Relaxed point defects in Th3Na3Ba2F18 (Im-3m)

Each is one defect in a periodic cell, named by the atoms that it adds and removes. Nearby atoms may have rearranged, and its site needn't be the most stable one. Unless it was free, the lattice is the bulk crystal's, which may come from another functional.

One Th vacancy (Ba8F72Na12Th11), relaxed in r2SCAN:
103
Lattice="0 0 -11.6454 0 11.6454 0 11.6454 11.6454 -11.6454" pbc="T T T"
F 10.276 18.797 -21.797
F 9.71 11.733 -21.251
F 11.588 13.731 -21.238
F 11.64 21.255 -21.188
Ba 8.714 14.589 -20.325
Ba 8.749 20.335 -20.281
F 7.908 17.487 -19.457
F 10.263 10.267 -18.786
F 10.245 13.074 -18.771
F 10.341 16.1 -18.831
F 10.354 18.845 -18.754
F 7.292 10.262 -18.715
F 7.885 15.42 -17.481
Th 5.793 9.153 -17.43
Na 8.693 11.638 -17.445
Th 9.156 17.44 -17.427
F 7.898 19.463 -17.39
F 10.159 10.177 -16.093
F 7.116 12.984 -16.112
F 10.077 12.955 -16.067
F 10.317 16.024 -16.081
F 7.146 10.272 -15.976
F 10.327 18.776 -16.009
F 5.926 15.519 -15.568
F 5.949 7.739 -15.499
F 7.877 17.404 -15.409
Th 11.571 11.603 -14.964
Ba 8.63 14.571 -14.59
Ba 8.669 20.286 -14.555
Na 5.713 11.685 -14.435
Ba 2.788 14.232 -14.284
Ba 2.833 9.06 -14.244
Th 5.727 5.78 -14.14
F 11.497 13.671 -13.712
F 11.565 21.201 -13.661
F 9.681 11.501 -13.556
F 4.826 9.995 -13.397
F 4.836 13.422 -13.444
F 7.345 12.894 -13.102
F 4.245 4.506 -13.039
F 4.352 7.177 -13.028
F 7.072 15.989 -12.99
F 10.114 16.107 -13.039
F 7.169 18.743 -12.983
F 10.172 18.821 -12.948
F 7.373 10.048 -12.839
F 1.873 2.2 -11.69
Na 5.663 8.877 -11.701
F 9.671 13.603 -11.663
Na 5.712 14.383 -11.689
Th 11.588 14.978 -11.673
Na 2.866 5.841 -11.644
Th 0.006 8.307 -11.595
F 1.924 9.46 -11.647
Th 8.356 11.607 -11.572
Na 8.695 17.466 -11.622
F 9.718 21.296 -11.448
F 1.312 4.536 -10.31
F 4.406 4.523 -10.297
F 4.426 7.208 -10.295
F 7.328 13.125 -10.279
F 7.239 16.134 -10.272
F 7.251 18.881 -10.26
F 1.396 7.156 -10.218
F 10.183 16.113 -10.25
F 4.772 10.053 -10.1
F 4.744 13.298 -10.078
F 7.363 10.336 -10.022
F 1.926 11.681 -9.462
Th 5.814 5.857 -9.155
Ba 2.894 9.088 -9.053
Ba 2.847 14.286 -9.103
Na 5.665 11.678 -8.936
Na 0.099 5.831 -8.725
Th 0.023 0.035 -8.291
F 3.93 5.873 -7.787
F 6.005 7.804 -7.76
F 5.977 15.526 -7.805
F 1.429 4.461 -7.289
F 1.374 1.461 -7.153
F 1.435 7.273 -7.247
F 4.467 10.294 -7.202
F 4.365 13.026 -7.242
F 7.18 12.994 -7.224
F 1.396 10.292 -7.121
F 3.904 3.91 -5.899
Th 2.525 5.847 -5.862
Th 5.749 14.137 -5.867
Na 0.098 2.946 -5.845
F 3.919 7.775 -5.838
Na 0.099 8.725 -5.828
Na 2.863 11.655 -5.839
F 4.284 13.035 -4.563
F 1.224 1.381 -4.526
F 1.418 4.42 -4.477
F 1.286 10.22 -4.496
F 4.321 10.287 -4.524
F 1.425 7.234 -4.435
F 3.89 5.819 -3.92
Na 0.096 5.831 -2.944
F 1.872 11.647 -2.204
F 1.25 4.49 -1.473
F 1.32 7.126 -1.384
